Relaxed structures from a DFT study of OSiO adsorbed on Co/Si-terminated CoSi(100)

They can include metastable forms and reference structures, such as a clean host or a free molecule. Learned potentials proposed many of the starting structures, and made any amorphous part.

A slab (Co48O2Si49), relaxed in rev-vdW-DF2 with the first 48 atoms held:
99
Lattice="12.4992 0 0 -3.1248 9.3744 0 0 0 22.5" pbc="T T F"
Co 0 2.219 6
Co 6.25 2.219 6
Co 3.125 5.344 6
Co 9.374 5.344 6
Co 0 8.469 6
Co 6.25 8.469 6
Si 0.983 0 6.055
Si 7.232 0 6.055
Si 4.107 3.125 6.055
Si 10.357 3.125 6.055
Si 0.983 6.25 6.055
Si 7.232 6.25 6.055
Si 4.687 0.58 6.874
Si 10.937 0.58 6.874
Co 2.468 1.562 6.929
Co 8.718 1.562 6.929
Si 1.562 3.704 6.874
Si 7.812 3.704 6.874
Co -0.657 4.687 6.929
Co 5.593 4.687 6.929
Si -1.562 6.829 6.874
Si 4.687 6.829 6.874
Co 2.468 7.812 6.929
Co 8.718 7.812 6.929
Co 4.687 2.468 8.21
Co 10.937 2.468 8.21
Co 1.562 5.593 8.21
Co 7.812 5.593 8.21
Co -1.562 8.718 8.21
Co 4.687 8.718 8.21
Si 0.58 1.562 8.264
Si 6.829 1.562 8.264
Si 3.704 4.687 8.264
Si 9.954 4.687 8.264
Si 0.58 7.812 8.264
Si 6.829 7.812 8.264
Co 5.344 0 9.139
Co 11.594 0 9.139
Si 3.125 0.983 9.084
Si 9.374 0.983 9.084
Co 2.219 3.125 9.139
Co 8.469 3.125 9.139
Si 0 4.107 9.084
Si 6.25 4.107 9.084
Co -0.906 6.25 9.139
Co 5.344 6.25 9.139
Si 3.125 7.232 9.084
Si 9.374 7.232 9.084
Co 0.001 2.21 10.423
Co 6.27 2.216 10.429
Co 3.148 5.349 10.414
Co 9.387 5.343 10.423
Si 0.983 6.268 10.443
Co 0.013 8.485 10.416
Co 6.255 8.462 10.436
Si 0.982 0.003 10.484
Si 4.115 3.126 10.483
Si 10.352 3.119 10.507
Si 7.236 6.246 10.504
Si 4.102 9.359 10.526
Si 4.701 0.589 11.294
Si 10.947 0.558 11.309
Co 8.742 1.524 11.326
Co 2.481 1.557 11.329
Si 1.557 3.663 11.3
Si 7.831 3.694 11.306
Co -0.668 4.67 11.315
Co 5.623 4.656 11.309
Si -1.547 6.816 11.305
Si 4.694 6.815 11.316
Co 2.489 7.77 11.347
Co 8.738 7.778 11.326
Co 1.583 5.561 12.478
Co 4.74 2.513 12.608
Co 10.991 2.47 12.647
Co 7.896 5.614 12.63
Co -1.527 8.74 12.589
Si 0.586 7.867 12.738
Co 4.705 8.696 12.67
Si 0.626 1.523 12.836
Si 3.722 4.687 12.793
Si 6.869 1.544 12.876
Si 10.025 4.693 12.922
Si 6.853 7.782 12.86
Co 8.483 3.075 13.399
Co 5.349 6.175 13.405
Co 2.199 9.346 13.364
Co 8.469 9.306 13.421
Si 9.46 0.919 13.476
Si 3.224 0.973 13.498
Co 2.228 3.077 13.474
Si 0.02 3.982 13.479
Si 6.37 4.064 13.463
Co -0.78 6.203 13.463
Si 9.523 7.191 13.497
Si 3.185 7.116 13.67
Si 0.994 5.824 14.799
O 1.008 4.09 14.971
O 2.408 6.622 15.165

A slab (Co48O2Si49), relaxed in rev-vdW-DF2 with the first 48 atoms held:
99
Lattice="12.4992 0 0 -3.1248 9.3744 0 0 0 22.5" pbc="T T F"
Co 0 2.219 6
Co 6.25 2.219 6
Co 3.125 5.344 6
Co 9.374 5.344 6
Co 0 8.469 6
Co 6.25 8.469 6
Si 0.983 0 6.055
Si 7.232 0 6.055
Si 4.107 3.125 6.055
Si 10.357 3.125 6.055
Si 0.983 6.25 6.055
Si 7.232 6.25 6.055
Si 4.687 0.58 6.874
Si 10.937 0.58 6.874
Co 2.468 1.562 6.929
Co 8.718 1.562 6.929
Si 1.562 3.704 6.874
Si 7.812 3.704 6.874
Co -0.657 4.687 6.929
Co 5.593 4.687 6.929
Si -1.562 6.829 6.874
Si 4.687 6.829 6.874
Co 2.468 7.812 6.929
Co 8.718 7.812 6.929
Co 4.687 2.468 8.21
Co 10.937 2.468 8.21
Co 1.562 5.593 8.21
Co 7.812 5.593 8.21
Co -1.562 8.718 8.21
Co 4.687 8.718 8.21
Si 0.58 1.562 8.264
Si 6.829 1.562 8.264
Si 3.704 4.687 8.264
Si 9.954 4.687 8.264
Si 0.58 7.812 8.264
Si 6.829 7.812 8.264
Co 5.344 0 9.139
Co 11.594 0 9.139
Si 3.125 0.983 9.084
Si 9.374 0.983 9.084
Co 2.219 3.125 9.139
Co 8.469 3.125 9.139
Si 0 4.107 9.084
Si 6.25 4.107 9.084
Co -0.906 6.25 9.139
Co 5.344 6.25 9.139
Si 3.125 7.232 9.084
Si 9.374 7.232 9.084
Co 0.031 2.227 10.402
Co 6.267 2.216 10.431
Si 10.354 3.146 10.446
Co 3.128 5.343 10.432
Co 9.383 5.354 10.431
Co 0.017 8.456 10.427
Co 6.255 8.467 10.424
Si 4.112 3.13 10.491
Si 0.973 6.233 10.529
Si 7.232 6.257 10.501
Si -2.133 9.365 10.481
Si 4.106 9.365 10.502
Si 4.701 0.561 11.304
Si 10.948 0.554 11.275
Co 2.509 1.528 11.288
Co 8.722 1.532 11.341
Si 1.57 3.699 11.309
Si 7.827 3.7 11.317
Co 5.612 4.663 11.314
Si -1.561 6.818 11.317
Si 4.699 6.817 11.307
Co 2.488 7.773 11.327
Co 8.72 7.818 11.336
Co -0.64 4.643 11.354
Co 10.979 2.435 12.48
Co 4.742 2.494 12.604
Co 7.859 5.649 12.622
Co -1.511 8.743 12.602
Co 4.727 8.722 12.641
Si 0.645 1.576 12.741
Co 1.579 5.572 12.676
Si 6.844 1.564 12.824
Si 9.966 4.698 12.796
Si 3.735 4.673 12.865
Si 0.609 7.781 12.863
Si 6.907 7.806 12.942
Co 2.242 3.057 13.38
Co 8.467 3.113 13.439
Co -0.931 6.204 13.409
Co 5.347 6.2 13.405
Co 2.218 9.318 13.408
Co 11.628 0.059 13.477
Si 9.39 0.831 13.46
Si 3.233 0.939 13.46
Si 6.36 4.083 13.471
Si 3.209 7.169 13.475
Si 9.457 7.261 13.524
Si 0.065 3.983 13.691
Si 11.172 1.873 14.765
O 9.453 1.776 14.958
O -0.608 3.319 15.182

A slab (Co48O2Si49), relaxed in rev-vdW-DF2 with the first 48 atoms held:
99
Lattice="12.4992 0 0 -3.1248 9.3744 0 0 0 22.5" pbc="T T F"
Co 0 2.219 6
Co 6.25 2.219 6
Co 3.125 5.344 6
Co 9.374 5.344 6
Co 0 8.469 6
Co 6.25 8.469 6
Si 0.983 0 6.055
Si 7.232 0 6.055
Si 4.107 3.125 6.055
Si 10.357 3.125 6.055
Si 0.983 6.25 6.055
Si 7.232 6.25 6.055
Si 4.687 0.58 6.874
Si 10.937 0.58 6.874
Co 2.468 1.562 6.929
Co 8.718 1.562 6.929
Si 1.562 3.704 6.874
Si 7.812 3.704 6.874
Co -0.657 4.687 6.929
Co 5.593 4.687 6.929
Si -1.562 6.829 6.874
Si 4.687 6.829 6.874
Co 2.468 7.812 6.929
Co 8.718 7.812 6.929
Co 4.687 2.468 8.21
Co 10.937 2.468 8.21
Co 1.562 5.593 8.21
Co 7.812 5.593 8.21
Co -1.562 8.718 8.21
Co 4.687 8.718 8.21
Si 0.58 1.562 8.264
Si 6.829 1.562 8.264
Si 3.704 4.687 8.264
Si 9.954 4.687 8.264
Si 0.58 7.812 8.264
Si 6.829 7.812 8.264
Co 5.344 0 9.139
Co 11.594 0 9.139
Si 3.125 0.983 9.084
Si 9.374 0.983 9.084
Co 2.219 3.125 9.139
Co 8.469 3.125 9.139
Si 0 4.107 9.084
Si 6.25 4.107 9.084
Co -0.906 6.25 9.139
Co 5.344 6.25 9.139
Si 3.125 7.232 9.084
Si 9.374 7.232 9.084
Co 0.006 2.223 10.44
Co 6.263 2.215 10.423
Co 3.135 5.341 10.424
Co 9.38 5.332 10.425
Co 0.011 8.461 10.429
Co 6.262 8.472 10.426
Si 0.985 0.004 10.493
Si 7.231 0.001 10.49
Si 4.112 3.124 10.491
Si 10.362 3.125 10.492
Si 0.978 6.236 10.507
Si 7.229 6.252 10.479
Si 4.702 0.565 11.298
Si 10.953 0.57 11.292
Co 2.498 1.532 11.302
Co 8.738 1.555 11.32
Si 1.585 3.693 11.3
Si 7.814 3.681 11.334
Co 5.611 4.661 11.307
Si -1.555 6.838 11.286
Si 4.692 6.815 11.3
Co 2.479 7.779 11.316
Co 8.731 7.796 11.294
Co -0.616 4.633 11.378
Co 4.759 2.489 12.607
Co 1.609 5.601 12.635
Co 7.83 5.63 12.595
Co 4.713 8.721 12.601
Co -1.523 8.771 12.618
Co 10.998 2.466 12.667
Si 9.929 4.731 12.688
Si 6.867 1.548 12.833
Si 3.752 4.683 12.848
Si 0.64 1.572 12.854
Si 0.603 7.795 12.854
Si 6.875 7.787 12.855
Si 9.433 0.851 13.408
Co 2.281 3.065 13.379
Co -0.953 6.238 13.358
Co 5.344 6.203 13.408
Co 2.222 9.32 13.401
Co 8.447 9.355 13.418
Si 3.242 0.939 13.46
Co 8.468 3.042 13.528
Si 6.338 4.084 13.478
Si 3.213 7.179 13.475
Si 9.447 7.224 13.457
Si 0.229 4.072 13.635
Si 10.615 3.082 14.749
O -0.55 3.937 15.196
O 9.23 3.077 15.502

A slab (Co48O2Si49), relaxed in rev-vdW-DF2 with the first 48 atoms held:
99
Lattice="12.4992 0 0 -3.1248 9.3744 0 0 0 22.5" pbc="T T F"
Co 0 2.219 6
Co 6.25 2.219 6
Co 3.125 5.344 6
Co 9.374 5.344 6
Co 0 8.469 6
Co 6.25 8.469 6
Si 0.983 0 6.055
Si 7.232 0 6.055
Si 4.107 3.125 6.055
Si 10.357 3.125 6.055
Si 0.983 6.25 6.055
Si 7.232 6.25 6.055
Si 4.687 0.58 6.874
Si 10.937 0.58 6.874
Co 2.468 1.562 6.929
Co 8.718 1.562 6.929
Si 1.562 3.704 6.874
Si 7.812 3.704 6.874
Co -0.657 4.687 6.929
Co 5.593 4.687 6.929
Si -1.562 6.829 6.874
Si 4.687 6.829 6.874
Co 2.468 7.812 6.929
Co 8.718 7.812 6.929
Co 4.687 2.468 8.21
Co 10.937 2.468 8.21
Co 1.562 5.593 8.21
Co 7.812 5.593 8.21
Co -1.562 8.718 8.21
Co 4.687 8.718 8.21
Si 0.58 1.562 8.264
Si 6.829 1.562 8.264
Si 3.704 4.687 8.264
Si 9.954 4.687 8.264
Si 0.58 7.812 8.264
Si 6.829 7.812 8.264
Co 5.344 0 9.139
Co 11.594 0 9.139
Si 3.125 0.983 9.084
Si 9.374 0.983 9.084
Co 2.219 3.125 9.139
Co 8.469 3.125 9.139
Si 0 4.107 9.084
Si 6.25 4.107 9.084
Co -0.906 6.25 9.139
Co 5.344 6.25 9.139
Si 3.125 7.232 9.084
Si 9.374 7.232 9.084
Co 0.006 2.213 10.427
Co 6.262 2.233 10.433
Co 3.133 5.332 10.422
Co 9.39 5.337 10.422
Co 0.019 8.47 10.429
Co 6.249 8.468 10.431
Si 0.988 0.003 10.492
Si 7.23 0.022 10.471
Si 4.11 3.13 10.501
Si 10.351 3.114 10.511
Si 0.98 6.242 10.488
Si 7.237 6.246 10.48
Si 4.703 0.573 11.315
Si 10.938 0.571 11.304
Co 2.495 1.531 11.32
Si 1.571 3.679 11.303
Si 7.82 3.708 11.298
Co -0.639 4.649 11.317
Si -1.543 6.814 11.298
Si 4.681 6.805 11.297
Co 2.476 7.797 11.285
Co 8.759 7.778 11.29
Co 8.735 1.52 11.366
Co 5.598 4.701 11.351
Co 4.733 2.488 12.623
Co 10.983 2.475 12.642
Co 1.598 5.589 12.607
Co 7.865 5.636 12.602
Co -1.497 8.737 12.607
Co 4.71 8.673 12.606
Si 6.88 7.797 12.724
Si 6.853 1.586 12.807
Si 0.614 1.541 12.853
Si 3.749 4.658 12.858
Si 9.995 4.681 12.862
Si 0.618 7.817 12.854
Co 2.22 3.067 13.41
Co 8.45 3.124 13.376
Co -0.891 6.199 13.395
Si 3.095 7.148 13.399
Co 8.488 9.302 13.369
Si 3.242 0.941 13.491
Si 0.091 4.053 13.481
Si 6.341 4.104 13.497
Co 5.308 6.216 13.546
Si 9.492 7.186 13.458
Co 2.264 9.314 13.45
Si 9.522 1.021 13.659
Si 5.045 8.464 14.758
O 8.99 0.437 15.225
O 5.212 7.035 15.433

A slab (Co48O2Si49), relaxed in rev-vdW-DF2 with the first 48 atoms held:
99
Lattice="12.4992 0 0 -3.1248 9.3744 0 0 0 22.5" pbc="T T F"
Co 0 2.219 6
Co 6.25 2.219 6
Co 3.125 5.344 6
Co 9.374 5.344 6
Co 0 8.469 6
Co 6.25 8.469 6
Si 0.983 0 6.055
Si 7.232 0 6.055
Si 4.107 3.125 6.055
Si 10.357 3.125 6.055
Si 0.983 6.25 6.055
Si 7.232 6.25 6.055
Si 4.687 0.58 6.874
Si 10.937 0.58 6.874
Co 2.468 1.562 6.929
Co 8.718 1.562 6.929
Si 1.562 3.704 6.874
Si 7.812 3.704 6.874
Co -0.657 4.687 6.929
Co 5.593 4.687 6.929
Si -1.562 6.829 6.874
Si 4.687 6.829 6.874
Co 2.468 7.812 6.929
Co 8.718 7.812 6.929
Co 4.687 2.468 8.21
Co 10.937 2.468 8.21
Co 1.562 5.593 8.21
Co 7.812 5.593 8.21
Co -1.562 8.718 8.21
Co 4.687 8.718 8.21
Si 0.58 1.562 8.264
Si 6.829 1.562 8.264
Si 3.704 4.687 8.264
Si 9.954 4.687 8.264
Si 0.58 7.812 8.264
Si 6.829 7.812 8.264
Co 5.344 0 9.139
Co 11.594 0 9.139
Si 3.125 0.983 9.084
Si 9.374 0.983 9.084
Co 2.219 3.125 9.139
Co 8.469 3.125 9.139
Si 0 4.107 9.084
Si 6.25 4.107 9.084
Co -0.906 6.25 9.139
Co 5.344 6.25 9.139
Si 3.125 7.232 9.084
Si 9.374 7.232 9.084
Co 0.013 2.213 10.43
Co 6.233 2.225 10.367
Co 9.384 5.345 10.428
Co 3.13 5.36 10.432
Co 0.012 8.467 10.425
Co 6.283 8.457 10.42
Si 4.092 3.149 10.466
Si 10.353 3.109 10.51
Si 7.23 6.235 10.521
Si 0.98 6.262 10.521
Si 4.129 9.335 10.452
Si -2.141 9.361 10.508
Si 10.967 0.545 11.319
Si 4.672 0.569 11.31
Co 2.467 1.527 11.322
Co 8.784 1.484 11.318
Si 1.566 3.696 11.311
Si 7.812 3.717 11.283
Co -0.648 4.654 11.319
Co 5.607 4.658 11.324
Si -1.545 6.82 11.31
Si 4.698 6.788 11.325
Co 8.745 7.769 11.33
Co 2.466 7.828 11.363
Si 6.816 1.585 12.46
Co 4.694 2.514 12.527
Co 10.974 2.449 12.63
Co 1.619 5.617 12.637
Co -1.476 8.732 12.642
Co 4.753 8.69 12.554
Co 7.833 5.598 12.665
Si 0.602 1.528 12.859
Si 3.737 4.669 12.861
Si 9.975 4.66 12.869
Si 6.857 7.777 12.876
Si 0.682 7.831 12.982
Co 8.469 3.053 13.307
Co 2.217 3.06 13.418
Co -0.893 6.2 13.396
Co 8.458 9.304 13.44
Co 5.499 0.073 13.532
Si 3.266 0.965 13.493
Si 0.089 4.056 13.465
Co 5.334 6.17 13.455
Si 3.227 7.24 13.53
Si 9.482 7.176 13.478
Si 9.448 0.9 13.608
Si 6.363 4.032 13.729
Si 6.697 1.495 14.911
O 8.425 1.474 14.936
O 6.223 3.099 15.187
